Relaxed structures from a DFT study of interstitial F at the C core of the basal 90° Shockley partial in SiC (P63mc)

They can include metastable forms and reference structures, such as a clean host or a free molecule. Learned potentials proposed many of the starting structures, and made any amorphous part.

The defect in the dipole's cell (C448FSi448, charge +3), relaxed in r2SCAN:
897
Lattice="19.5304 -20.1947 -1.4829 17.7455 20.1947 1.5496 0 0 12.3107" pbc="T T T"
C 19.093 -17.97 -0.013
Si 20.88 -17.338 -0.003
C 15.687 -15.425 -0.008
C 20.977 -15.449 0.009
Si 17.458 -14.801 0.002
Si 22.763 -14.815 0.02
C 17.499 -12.908 0.018
C 22.812 -12.917 0.034
Si 15.736 -12.278 0.016
Si 21.037 -12.281 0.029
C 10.429 -10.409 0.021
C 15.738 -10.397 0.029
C 21.053 -10.39 0.041
Si 13.968 -9.783 0.028
Si 19.274 -9.759 0.039
C 8.649 -7.935 0.009
C 13.946 -7.901 0.039
Si 10.43 -7.364 0.032
Si 15.706 -7.262 0.047
C 31.811 -5.318 0.031
Si 28.18 -4.575 0.036
C 6.952 -3.029 0.009
C 33.733 -2.812 0.004
C 28.17 -2.602 0.001
Si 5.274 -2.265 -0.04
Si 31.962 -2.15 -0.016
Si 26.387 -12.306 0.051
C 26.399 -10.396 0.054
Si 24.619 -9.744 0.051
C 19.254 -7.864 0.052
C 24.617 -7.831 0.062
C 29.972 -7.828 0.051
Si 21.027 -7.23 0.06
Si 26.4 -7.176 0.065
C 10.421 -5.5 0.05
C 15.651 -5.376 0.063
C 20.974 -5.339 0.077
C 26.386 -5.257 0.078
Si 6.887 -4.917 0.05
Si 12.158 -4.818 0.064
Si 17.403 -4.729 0.072
Si 22.744 -4.692 0.087
C 12.074 -2.927 0.086
C 17.28 -2.835 0.088
C 22.627 -2.799 0.116
Si 10.318 -2.385 0.127
Si 15.488 -2.22 0.087
Si 20.803 -2.186 0.104
Si 26.228 -2.074 0.128
C 15.229 -0.337 0.096
C 20.583 -0.302 0.122
Si 13.387 0.27 0.116
Si 18.783 0.324 0.103
Si 24.052 0.371 0.186
C 9.82 -0.559 0.327
C 25.844 -0.219 0.295
C 8.258 -0.578 1.096
C 29.618 -0.195 1.304
Si 31.406 0.386 1.43
Si 18.232 -17.33 1.525
C 18.324 -15.441 1.54
Si 14.83 -14.777 1.533
Si 20.101 -14.807 1.549
C 4.413 -2.88 1.498
C 30.997 -2.759 1.535
Si 7.884 -2.399 1.484
Si 2.68 -2.216 1.493
Si 34.658 -2.186 1.54
Si 29.206 -2.051 1.502
C 2.874 -0.318 1.47
C 34.87 -0.293 1.505
Si 4.653 0.311 1.473
Si 36.663 0.335 1.528
C 4.904 2.193 1.481
C 31.583 2.275 1.503
Si 6.733 2.814 1.501
Si 33.354 2.882 1.521
Si 28.165 3.022 1.525
C 6.806 4.695 1.515
C 28.178 4.872 1.541
Si 29.947 5.451 1.54
C 8.635 7.216 1.549
C 12.205 9.774 1.546
Si 10.429 10.438 1.541
Si 15.773 10.405 1.549
C 15.796 12.308 1.533
C 21.091 12.279 1.544
Si 17.576 12.928 1.535
Si 12.239 12.974 1.529
C 22.881 14.746 1.538
C 17.637 14.823 1.519
Si 19.417 15.447 1.523
Si 14.093 15.484 1.511
C 19.541 17.347 1.502
Si 17.789 17.994 1.494
C 23.649 -15.464 1.558
C 14.857 -12.894 1.551
C 20.15 -12.912 1.564
C 25.486 -12.94 1.586
Si 13.092 -12.274 1.55
Si 18.381 -12.282 1.561
Si 23.708 -12.286 1.577
C 13.089 -10.405 1.562
C 18.39 -10.394 1.574
C 23.725 -10.387 1.587
Si 11.317 -9.811 1.562
Si 16.617 -9.767 1.571
Si 21.942 -9.751 1.584
Si 27.292 -9.744 1.595
C 11.306 -7.942 1.568
C 16.593 -7.877 1.583
C 21.931 -7.85 1.597
C 27.297 -7.82 1.601
Si 7.768 -7.369 1.556
Si 13.065 -7.304 1.578
Si 18.359 -7.244 1.591
Si 23.71 -7.208 1.604
Si 29.079 -7.17 1.589
C 7.785 -5.506 1.552
C 13.027 -5.425 1.595
C 18.302 -5.356 1.607
C 23.669 -5.31 1.621
C 29.093 -5.237 1.577
Si 9.55 -4.922 1.593
Si 14.767 -4.756 1.604
Si 20.063 -4.714 1.617
Si 30.921 -4.66 1.566
Si 25.449 -4.644 1.627
C 9.555 -3.083 1.629
C 14.656 -2.861 1.623
C 19.941 -2.821 1.637
Si 12.879 -2.263 1.634
Si 18.137 -2.202 1.627
C 17.922 -0.316 1.633
Si 16.11 0.308 1.628
C 10.496 2.082 1.605
C 15.939 2.199 1.611
C 21.253 2.231 1.631
C 26.43 2.393 1.635
Si 12.307 2.771 1.605
Si 17.707 2.837 1.614
Si 22.991 2.878 1.637
C 12.234 4.667 1.581
C 17.616 4.725 1.596
C 22.923 4.765 1.605
Si 8.623 5.293 1.555
Si 14.024 5.331 1.585
Si 19.382 5.365 1.598
Si 24.665 5.433 1.593
C 13.991 7.236 1.569
C 19.339 7.258 1.58
C 24.644 7.307 1.577
C 29.953 7.323 1.558
Si 12.205 7.864 1.56
Si 17.558 7.878 1.573
Si 22.869 7.894 1.578
Si 28.18 7.92 1.561
C 17.549 9.77 1.557
C 22.856 9.773 1.564
Si 21.083 10.389 1.56
Si 26.399 10.38 1.566
Si 22.855 12.865 1.553
C 25.355 -2.745 1.664
Si 23.494 -2.156 1.659
C 12.553 -0.384 1.689
C 23.224 -0.277 1.71
Si 21.428 0.34 1.664
Si 10.685 0.19 1.779
Si 26.624 0.546 1.878
Si 7.462 0.227 2.792
Si 28.83 0.55 2.807
C 5.6 -0.355 2.933
C 7.007 -2.976 3.027
Si 5.32 -2.253 3.018
C 32.232 -0.263 2.985
Si 2.038 0.327 3.014
Si 34.024 0.35 3.036
C 7.673 2.113 2.993
C 2.226 2.215 3.019
C 29.006 2.397 3.043
Si 4.028 2.844 3.024
Si 30.764 2.944 3.048
C 16.889 17.362 3.037
C 19.094 -17.969 3.064
Si 20.882 -17.337 3.073
C 15.686 -15.424 3.07
C 20.978 -15.448 3.087
Si 17.457 -14.8 3.08
Si 22.765 -14.817 3.096
C 17.499 -12.908 3.096
C 22.813 -12.919 3.112
Si 15.736 -12.278 3.093
Si 21.038 -12.282 3.107
Si 26.389 -12.308 3.129
C 10.431 -10.413 3.098
C 15.739 -10.398 3.106
C 21.053 -10.39 3.119
C 26.4 -10.397 3.132
Si 13.968 -9.784 3.104
Si 19.274 -9.76 3.116
Si 24.62 -9.744 3.129
C 8.653 -7.95 3.093
C 13.948 -7.903 3.114
C 19.254 -7.864 3.129
C 24.617 -7.831 3.14
C 29.972 -7.827 3.129
Si 10.429 -7.365 3.108
Si 15.707 -7.264 3.123
Si 21.027 -7.23 3.137
Si 26.4 -7.176 3.143
C 10.42 -5.509 3.121
C 15.655 -5.378 3.138
C 31.811 -5.318 3.109
Si 6.928 -4.857 3.07
Si 12.156 -4.827 3.137
Si 17.406 -4.73 3.147
Si 28.179 -4.575 3.113
C 33.732 -2.813 3.083
C 28.17 -2.602 3.079
Si 31.961 -2.15 3.062
C 13.252 2.167 3.147
C 34.199 2.239 3.06
Si 9.552 2.701 3.115
Si 15.032 2.821 3.146
C 9.527 4.623 3.105
C 14.939 4.709 3.128
C 20.278 4.74 3.141
C 25.546 4.836 3.133
C 30.811 4.818 3.075
Si 11.326 5.3 3.114
Si 5.918 5.35 3.056
Si 16.715 5.354 3.13
Si 22.033 5.382 3.14
Si 27.301 5.467 3.09
C 11.311 7.217 3.1
C 16.672 7.252 3.114
C 21.997 7.272 3.12
C 27.295 7.331 3.098
Si 9.532 7.869 3.089
Si 14.886 7.873 3.106
Si 20.219 7.881 3.117
Si 25.521 7.912 3.112
C 9.537 9.786 3.081
C 14.881 9.771 3.09
C 20.206 9.768 3.101
C 25.513 9.781 3.107
Si 13.104 10.416 3.083
Si 18.434 10.4 3.094
Si 23.736 10.38 3.105
C 13.125 12.326 3.07
C 18.453 12.298 3.077
C 23.738 12.26 3.091
Si 14.915 12.943 3.069
Si 20.223 12.911 3.081
C 14.972 14.839 3.054
C 20.276 14.804 3.066
Si 22.043 15.412 3.076
Si 16.768 15.463 3.056
C 20.974 -5.339 3.153
C 26.385 -5.257 3.156
Si 22.744 -4.692 3.164
C 12.097 -2.94 3.166
C 17.29 -2.837 3.163
C 22.627 -2.799 3.192
Si 10.344 -2.409 3.188
Si 15.504 -2.222 3.159
Si 20.804 -2.187 3.179
Si 26.227 -2.074 3.206
C 15.272 -0.336 3.172
C 20.583 -0.303 3.195
Si 13.459 0.278 3.189
Si 18.783 0.323 3.172
C 18.61 2.215 3.157
C 23.868 2.262 3.183
Si 20.363 2.852 3.163
Si 25.57 2.972 3.171
Si 24.05 0.37 3.264
C 9.916 -0.574 3.434
C 25.843 -0.219 3.373
C 8.342 -0.556 4.159
C 29.617 -0.194 4.382
Si 7.917 -2.38 4.525
C 2.938 -0.317 4.538
Si 4.758 0.305 4.506
Si 31.404 0.386 4.508
C 4.935 2.187 4.549
Si 6.769 2.784 4.543
Si 18.232 -17.329 4.601
C 23.654 -15.47 4.631
C 18.324 -15.44 4.617
Si 14.83 -14.777 4.611
Si 20.101 -14.807 4.626
C 14.857 -12.894 4.629
C 20.15 -12.912 4.642
Si 13.093 -12.275 4.628
Si 18.381 -12.282 4.638
C 13.091 -10.406 4.64
Si 11.319 -9.814 4.638
Si 16.617 -9.768 4.648
C 11.31 -7.947 4.644
Si 7.768 -7.355 4.624
C 7.786 -5.482 4.614
Si 30.921 -4.66 4.644
C 4.446 -2.868 4.571
C 30.996 -2.76 4.613
Si 2.706 -2.213 4.565
Si 34.659 -2.186 4.618
Si 29.205 -2.051 4.58
C 34.871 -0.292 4.583
Si 36.665 0.336 4.605
C 31.582 2.275 4.581
Si 33.352 2.883 4.599
Si 28.165 3.021 4.603
C 6.821 4.678 4.588
C 28.178 4.872 4.618
Si 8.631 5.294 4.63
Si 29.947 5.45 4.618
C 8.637 7.217 4.627
C 13.994 7.24 4.647
C 29.954 7.321 4.636
Si 12.207 7.867 4.637
Si 28.182 7.918 4.639
C 12.206 9.776 4.624
C 17.55 9.771 4.635
C 22.856 9.77 4.645
Si 10.43 10.439 4.619
Si 15.774 10.407 4.627
Si 21.086 10.393 4.638
Si 26.401 10.374 4.648
C 15.797 12.309 4.611
C 21.098 12.285 4.621
Si 17.578 12.929 4.613
Si 22.866 12.881 4.626
Si 12.239 12.974 4.607
C 17.638 14.823 4.598
C 22.906 14.766 4.611
Si 19.42 15.448 4.602
Si 14.093 15.484 4.589
C 19.546 17.348 4.586
Si 17.795 17.995 4.576
C 17.99 19.891 4.556
C 25.488 -12.948 4.662
Si 23.71 -12.29 4.654
C 18.39 -10.394 4.651
C 23.727 -10.389 4.664
Si 21.943 -9.752 4.661
Si 27.292 -9.744 4.673
C 16.594 -7.878 4.661
C 21.931 -7.851 4.674
C 27.297 -7.82 4.678
Si 13.068 -7.31 4.654
Si 18.36 -7.245 4.669
Si 23.709 -7.208 4.681
Si 29.079 -7.17 4.667
C 13.035 -5.433 4.668
C 18.304 -5.357 4.684
C 23.669 -5.31 4.699
C 29.092 -5.237 4.655
Si 9.557 -4.927 4.659
Si 14.775 -4.761 4.679
Si 20.065 -4.715 4.695
Si 25.448 -4.644 4.705
C 9.577 -3.09 4.701
C 14.68 -2.867 4.698
C 19.946 -2.822 4.714
C 25.354 -2.745 4.741
Si 12.914 -2.269 4.7
Si 18.146 -2.203 4.704
Si 23.492 -2.156 4.737
C 17.941 -0.318 4.71
Si 16.144 0.309 4.702
Si 21.424 0.339 4.742
C 10.532 2.078 4.678
C 15.948 2.201 4.689
C 21.251 2.231 4.709
C 26.429 2.392 4.713
Si 12.33 2.78 4.68
Si 17.713 2.839 4.692
Si 22.989 2.878 4.714
C 12.245 4.674 4.658
C 17.619 4.727 4.674
C 22.922 4.764 4.683
Si 14.031 5.337 4.662
Si 19.384 5.366 4.676
Si 24.665 5.432 4.671
C 19.341 7.26 4.658
C 24.644 7.306 4.654
Si 17.56 7.879 4.651
Si 22.869 7.893 4.657
C 12.646 -0.382 4.75
C 23.221 -0.278 4.788
Si 10.821 0.185 4.814
Si 26.623 0.546 4.956
Si 7.535 0.237 5.783
Si 28.829 0.55 5.885
C 5.675 -0.354 6.03
C 19.096 -17.969 6.138
Si 20.884 -17.338 6.143
C 15.686 -15.424 6.148
Si 6.942 -4.848 6.134
C 7.046 -2.921 6.12
Si 5.338 -2.241 6.096
Si 31.96 -2.15 6.139
C 32.231 -0.263 6.062
Si 2.059 0.327 6.072
Si 34.024 0.35 6.112
C 7.704 2.106 6.079
C 2.234 2.215 6.089
C 34.199 2.24 6.137
C 29.006 2.397 6.121
Si 4.038 2.837 6.086
Si 30.763 2.944 6.126
Si 5.925 5.338 6.126
C 13.125 12.327 6.148
Si 14.915 12.943 6.147
C 14.972 14.84 6.132
C 20.289 14.81 6.142
Si 22.062 15.423 6.141
Si 16.768 15.463 6.133
C 16.889 17.362 6.115
C 20.979 -15.45 6.162
Si 17.457 -14.8 6.157
Si 22.766 -14.819 6.169
C 17.499 -12.908 6.174
C 22.813 -12.92 6.187
Si 15.737 -12.278 6.171
Si 21.038 -12.282 6.184
Si 26.389 -12.31 6.203
C 10.431 -10.413 6.175
C 15.739 -10.398 6.184
C 21.053 -10.391 6.197
C 26.4 -10.398 6.208
Si 13.969 -9.785 6.182
Si 19.274 -9.76 6.194
Si 24.62 -9.745 6.206
C 8.654 -7.947 6.164
C 13.949 -7.905 6.193
C 19.254 -7.864 6.207
C 24.617 -7.831 6.218
C 29.972 -7.827 6.206
Si 10.434 -7.372 6.18
Si 15.709 -7.266 6.201
Si 21.027 -7.23 6.215
Si 26.4 -7.176 6.22
C 10.431 -5.516 6.192
C 15.659 -5.382 6.216
C 20.974 -5.339 6.232
C 26.385 -5.257 6.233
C 31.81 -5.318 6.186
Si 12.173 -4.842 6.209
Si 17.411 -4.732 6.225
Si 22.744 -4.692 6.243
Si 28.179 -4.575 6.191
C 12.136 -2.956 6.237
C 17.301 -2.84 6.242
C 33.731 -2.813 6.16
C 28.169 -2.602 6.157
Si 10.395 -2.451 6.229
Si 15.521 -2.225 6.237
C 15.316 -0.338 6.245
C 13.268 2.17 6.227
C 18.609 2.215 6.238
Si 9.585 2.703 6.183
Si 15.044 2.826 6.226
Si 20.363 2.852 6.243
Si 25.57 2.972 6.249
C 9.537 4.623 6.179
C 14.944 4.713 6.206
C 20.278 4.739 6.22
C 25.545 4.836 6.211
C 30.81 4.818 6.153
Si 11.332 5.305 6.189
Si 16.719 5.357 6.208
Si 22.033 5.382 6.218
Si 27.301 5.466 6.168
C 11.313 7.22 6.177
C 16.674 7.253 6.192
C 21.997 7.271 6.199
C 27.295 7.33 6.176
Si 9.533 7.869 6.166
Si 14.888 7.875 6.184
Si 20.22 7.883 6.195
Si 25.521 7.91 6.19
C 9.537 9.786 6.158
C 14.882 9.772 6.168
C 20.208 9.77 6.179
C 25.512 9.777 6.186
Si 13.104 10.417 6.162
Si 18.436 10.402 6.171
Si 23.738 10.383 6.181
C 18.457 12.301 6.155
C 23.742 12.266 6.168
Si 20.229 12.916 6.156
C 22.626 -2.799 6.271
Si 20.803 -2.187 6.259
Si 26.226 -2.075 6.284
C 20.583 -0.304 6.276
Si 13.53 0.283 6.251
Si 18.783 0.322 6.257
Si 24.049 0.37 6.342
C 23.867 2.262 6.26
C 10.135 -0.57 6.408
C 25.842 -0.219 6.451
C 8.782 -0.419 7.002
C 29.617 -0.195 7.46
C 4.442 -2.864 7.643
Si 2.699 -2.213 7.635
C 2.934 -0.317 7.605
Si 4.742 0.309 7.57
Si 31.404 0.386 7.586
C 4.93 2.183 7.624
Si 6.758 2.773 7.618
Si 17.8 17.996 7.647
C 18.004 19.892 7.623
Si 18.234 -17.33 7.677
C 23.651 -15.469 7.706
C 18.325 -15.441 7.694
Si 14.83 -14.777 7.689
Si 20.102 -14.808 7.702
C 14.857 -12.894 7.707
C 20.15 -12.912 7.719
C 25.487 -12.945 7.736
Si 13.093 -12.275 7.706
Si 18.381 -12.282 7.716
Si 23.708 -12.289 7.73
C 13.091 -10.405 7.719
C 18.391 -10.394 7.729
C 23.726 -10.389 7.741
Si 11.319 -9.813 7.716
Si 16.617 -9.768 7.727
Si 21.943 -9.752 7.739
Si 27.291 -9.745 7.75
C 11.309 -7.945 7.723
C 16.593 -7.877 7.74
Si 7.769 -7.367 7.693
Si 13.07 -7.311 7.734
Si 18.36 -7.245 7.748
Si 29.079 -7.17 7.744
C 7.791 -5.491 7.681
C 13.04 -5.435 7.748
C 29.092 -5.237 7.732
Si 9.57 -4.95 7.725
Si 30.921 -4.66 7.722
C 30.996 -2.76 7.69
Si 7.923 -2.508 7.683
Si 34.66 -2.186 7.692
Si 29.205 -2.051 7.657
C 34.873 -0.292 7.656
Si 36.668 0.336 7.674
C 10.552 2.076 7.75
C 31.582 2.275 7.659
Si 33.353 2.883 7.676
Si 28.164 3.022 7.681
C 6.822 4.666 7.665
C 12.249 4.679 7.736
C 28.178 4.872 7.696
Si 8.63 5.289 7.702
Si 14.034 5.34 7.74
Si 24.665 5.432 7.749
Si 29.947 5.45 7.696
C 8.636 7.213 7.703
C 13.995 7.241 7.724
C 19.34 7.259 7.735
C 24.644 7.307 7.733
C 29.955 7.322 7.714
Si 12.207 7.866 7.716
Si 17.56 7.88 7.729
Si 22.869 7.893 7.734
Si 28.182 7.919 7.716
C 12.206 9.776 7.703
C 17.55 9.772 7.713
C 22.857 9.771 7.721
Si 10.429 10.439 7.697
Si 15.775 10.407 7.705
Si 21.088 10.396 7.715
Si 26.401 10.375 7.721
C 15.798 12.309 7.689
C 21.103 12.291 7.699
Si 17.579 12.929 7.69
Si 22.871 12.887 7.7
Si 12.239 12.974 7.685
C 17.641 14.824 7.674
C 22.918 14.782 7.687
Si 14.092 15.484 7.666
Si 19.424 15.45 7.673
C 19.554 17.35 7.654
C 21.931 -7.851 7.752
C 27.296 -7.82 7.756
Si 23.709 -7.208 7.759
C 18.303 -5.357 7.765
C 23.669 -5.31 7.777
Si 14.782 -4.765 7.758
Si 20.064 -4.715 7.774
Si 25.448 -4.645 7.782
C 9.596 -3.111 7.752
C 14.693 -2.873 7.777
C 19.944 -2.822 7.795
C 25.354 -2.745 7.819
Si 12.937 -2.279 7.776
Si 18.144 -2.204 7.788
Si 23.492 -2.156 7.815
C 12.748 -0.39 7.806
C 17.935 -0.318 7.799
Si 11.005 0.204 7.834
Si 16.134 0.308 7.798
Si 21.425 0.339 7.822
C 15.945 2.2 7.774
C 21.251 2.231 7.788
C 26.429 2.393 7.79
Si 12.342 2.793 7.758
Si 17.712 2.838 7.774
Si 22.99 2.878 7.793
C 17.618 4.726 7.753
C 22.922 4.764 7.761
Si 19.384 5.365 7.754
C 23.222 -0.278 7.866
Si 26.623 0.546 8.033
C 8.684 -0.47 8.398
Si 28.829 0.55 8.963
C 32.233 -0.263 9.138
Si 2.043 0.327 9.144
C 19.095 -17.971 9.216
Si 20.882 -17.339 9.223
C 20.979 -15.45 9.239
C 15.687 -15.425 9.225
Si 17.458 -14.801 9.235
Si 22.764 -14.817 9.248
Si 15.737 -12.278 9.249
C 8.65 -7.932 9.246
Si 6.899 -4.914 9.18
C 6.985 -2.987 9.189
C 33.732 -2.813 9.236
C 28.169 -2.602 9.235
Si 5.289 -2.26 9.189
Si 31.961 -2.15 9.216
C 9.992 -0.57 9.209
C 5.546 -0.358 9.15
Si 7.248 0.333 9.196
Si 34.026 0.349 9.188
C 7.64 2.126 9.211
C 2.228 2.213 9.163
C 34.2 2.239 9.214
C 29.006 2.397 9.199
Si 4.027 2.84 9.164
Si 30.763 2.944 9.204
C 30.811 4.818 9.231
Si 5.92 5.344 9.2
Si 27.301 5.467 9.246
Si 9.531 7.867 9.243
C 9.536 9.784 9.236
C 14.881 9.771 9.247
Si 13.104 10.416 9.24
Si 18.436 10.402 9.249
C 13.125 12.326 9.226
C 18.456 12.301 9.232
C 23.741 12.266 9.244
Si 14.915 12.943 9.224
Si 20.228 12.915 9.233
C 14.973 14.84 9.208
C 20.286 14.811 9.217
Si 22.054 15.422 9.211
Si 16.769 15.464 9.208
C 16.891 17.362 9.188
C 17.499 -12.908 9.251
C 22.813 -12.919 9.265
Si 21.038 -12.282 9.261
Si 26.387 -12.309 9.281
C 10.429 -10.408 9.254
C 15.739 -10.397 9.262
C 21.053 -10.39 9.274
C 26.399 -10.398 9.286
Si 13.968 -9.784 9.261
Si 19.274 -9.76 9.272
Si 24.619 -9.745 9.284
C 13.947 -7.903 9.274
C 19.254 -7.864 9.285
C 24.617 -7.831 9.295
C 29.972 -7.828 9.284
Si 10.435 -7.371 9.262
Si 15.708 -7.265 9.282
Si 21.027 -7.23 9.293
Si 26.4 -7.176 9.298
C 10.431 -5.508 9.271
C 15.655 -5.379 9.3
C 20.973 -5.339 9.31
C 26.385 -5.257 9.311
C 31.811 -5.319 9.264
Si 12.175 -4.833 9.283
Si 17.407 -4.731 9.306
Si 22.743 -4.692 9.321
Si 28.179 -4.575 9.269
C 12.112 -2.947 9.304
C 17.292 -2.838 9.326
C 22.626 -2.799 9.349
Si 10.372 -2.424 9.277
Si 15.507 -2.224 9.327
Si 20.803 -2.187 9.338
Si 18.782 0.323 9.34
C 13.251 2.164 9.314
C 18.609 2.215 9.318
C 23.868 2.262 9.338
Si 9.565 2.692 9.259
Si 15.034 2.82 9.309
Si 20.363 2.852 9.321
Si 25.57 2.972 9.327
C 9.524 4.612 9.251
C 14.938 4.708 9.285
C 20.278 4.739 9.298
C 25.546 4.836 9.289
Si 11.325 5.298 9.267
Si 16.716 5.354 9.287
Si 22.033 5.383 9.296
C 11.309 7.214 9.255
C 16.672 7.251 9.269
C 21.997 7.272 9.277
C 27.295 7.332 9.254
Si 14.886 7.873 9.263
Si 20.22 7.882 9.272
Si 25.521 7.913 9.268
C 20.207 9.77 9.255
C 25.513 9.783 9.264
Si 23.737 10.383 9.257
Si 26.227 -2.074 9.361
C 15.28 -0.338 9.352
C 20.582 -0.303 9.356
Si 13.474 0.277 9.37
Si 24.05 0.371 9.42
C 25.843 -0.219 9.529
C 29.619 -0.195 10.537
C 4.42 -2.878 10.727
Si 2.678 -2.218 10.719
Si 29.206 -2.051 10.735
C 2.877 -0.32 10.692
C 34.872 -0.293 10.733
Si 4.644 0.318 10.695
Si 31.406 0.386 10.663
C 4.9 2.192 10.711
C 31.583 2.275 10.736
Si 6.716 2.824 10.735
C 6.805 4.695 10.749
Si 14.093 15.484 10.743
C 19.549 17.349 10.728
Si 17.795 17.995 10.722
C 17.995 19.891 10.695
Si 18.234 -17.331 10.757
C 23.646 -15.463 10.789
C 18.325 -15.442 10.772
Si 14.83 -14.777 10.766
Si 20.102 -14.808 10.781
C 14.857 -12.894 10.784
C 20.151 -12.913 10.797
C 25.484 -12.937 10.817
Si 13.092 -12.274 10.784
Si 18.381 -12.282 10.793
Si 23.706 -12.285 10.809
C 13.09 -10.405 10.796
C 18.39 -10.394 10.807
C 23.725 -10.387 10.819
Si 11.318 -9.811 10.796
Si 16.617 -9.767 10.805
Si 21.942 -9.751 10.817
Si 27.291 -9.745 10.828
C 11.307 -7.942 10.803
C 16.593 -7.877 10.819
C 21.931 -7.85 10.83
C 27.296 -7.82 10.833
Si 7.771 -7.349 10.78
Si 13.066 -7.305 10.814
Si 18.359 -7.244 10.826
Si 23.709 -7.208 10.837
Si 29.079 -7.17 10.822
C 7.785 -5.416 10.774
C 13.026 -5.425 10.831
C 18.302 -5.356 10.843
C 29.093 -5.237 10.81
Si 9.609 -4.935 10.814
Si 14.767 -4.756 10.838
Si 30.921 -4.66 10.799
Si 7.825 -2.98 10.776
C 9.586 -3.039 10.835
C 30.997 -2.76 10.768
Si 34.659 -2.186 10.77
F 7.767 -0.292 10.757
Si 36.665 0.335 10.753
C 10.47 2.067 10.827
Si 12.302 2.761 10.838
Si 33.354 2.882 10.754
Si 28.165 3.022 10.758
C 12.228 4.659 10.814
C 17.616 4.726 10.831
C 22.923 4.765 10.839
C 28.178 4.872 10.774
Si 8.624 5.289 10.784
Si 14.022 5.328 10.818
Si 19.383 5.365 10.832
Si 24.665 5.433 10.827
Si 29.947 5.451 10.774
C 8.635 7.212 10.78
C 13.989 7.234 10.802
C 19.339 7.259 10.812
C 24.644 7.308 10.81
C 29.954 7.323 10.792
Si 12.204 7.863 10.794
Si 17.559 7.878 10.807
Si 22.869 7.895 10.813
Si 28.18 7.921 10.794
C 12.205 9.773 10.78
C 17.549 9.77 10.79
C 22.857 9.775 10.8
Si 10.429 10.438 10.774
Si 15.774 10.406 10.783
Si 21.084 10.392 10.793
Si 26.399 10.381 10.802
C 15.798 12.308 10.766
C 21.095 12.284 10.777
Si 17.578 12.929 10.767
Si 22.86 12.87 10.777
Si 12.239 12.974 10.762
C 17.64 14.824 10.751
C 22.89 14.76 10.763
Si 19.421 15.449 10.751
C 23.669 -5.31 10.854
Si 20.063 -4.714 10.852
Si 25.449 -4.645 10.86
C 14.652 -2.86 10.857
C 19.942 -2.821 10.873
C 25.355 -2.745 10.897
Si 12.872 -2.269 10.861
Si 18.14 -2.202 10.867
Si 23.493 -2.156 10.893
C 12.5 -0.394 10.886
C 17.928 -0.316 10.879
C 23.223 -0.277 10.944
Si 10.591 0.171 10.912
Si 16.122 0.308 10.881
Si 21.426 0.34 10.9
C 15.942 2.199 10.852
C 21.252 2.231 10.865
C 26.43 2.393 10.868
Si 17.709 2.838 10.852
Si 22.99 2.878 10.87
Si 26.624 0.546 11.11
Si 28.83 0.55 12.04
C 5.477 -0.356 12.227
C 32.233 -0.263 12.217
Si 2.022 0.327 12.241
C 2.22 2.214 12.248
Si 7.187 0.319 12.313
Si 34.026 0.349 12.267
C 7.615 2.122 12.256
C 34.201 2.238 12.292
C 29.006 2.397 12.276
Si 4.016 2.847 12.259
Si 30.764 2.944 12.281
C 9.515 4.61 12.335
C 30.811 4.819 12.308
Si 11.319 5.292 12.347
Si 5.913 5.357 12.289
Si 27.301 5.467 12.323
C 11.307 7.212 12.333
C 16.67 7.249 12.347
C 27.295 7.332 12.332
Si 9.53 7.866 12.321
Si 14.884 7.871 12.339
Si 20.219 7.88 12.349
Si 25.521 7.912 12.345
C 9.536 9.784 12.313
C 14.881 9.769 12.323
C 20.205 9.767 12.333
C 25.512 9.782 12.34
Si 13.103 10.415 12.317
Si 18.434 10.4 12.326
Si 23.74 10.386 12.336
C 13.125 12.326 12.303
C 18.453 12.298 12.31
C 23.744 12.277 12.323
Si 14.915 12.943 12.302
Si 20.223 12.91 12.313
C 14.972 14.839 12.286
C 20.279 14.806 12.296
Si 22.046 15.408 12.302
Si 16.768 15.463 12.286
C 16.89 17.362 12.266
C 13.232 2.16 12.382
C 18.61 2.216 12.393
C 23.868 2.263 12.416
Si 9.531 2.686 12.355
Si 15.021 2.814 12.382
Si 20.363 2.853 12.398
Si 25.571 2.972 12.404
C 14.932 4.704 12.361
C 20.278 4.74 12.375
C 25.546 4.837 12.367
Si 16.712 5.351 12.364
Si 22.033 5.382 12.373
C 21.996 7.272 12.353
C 17.982 19.89 13.781
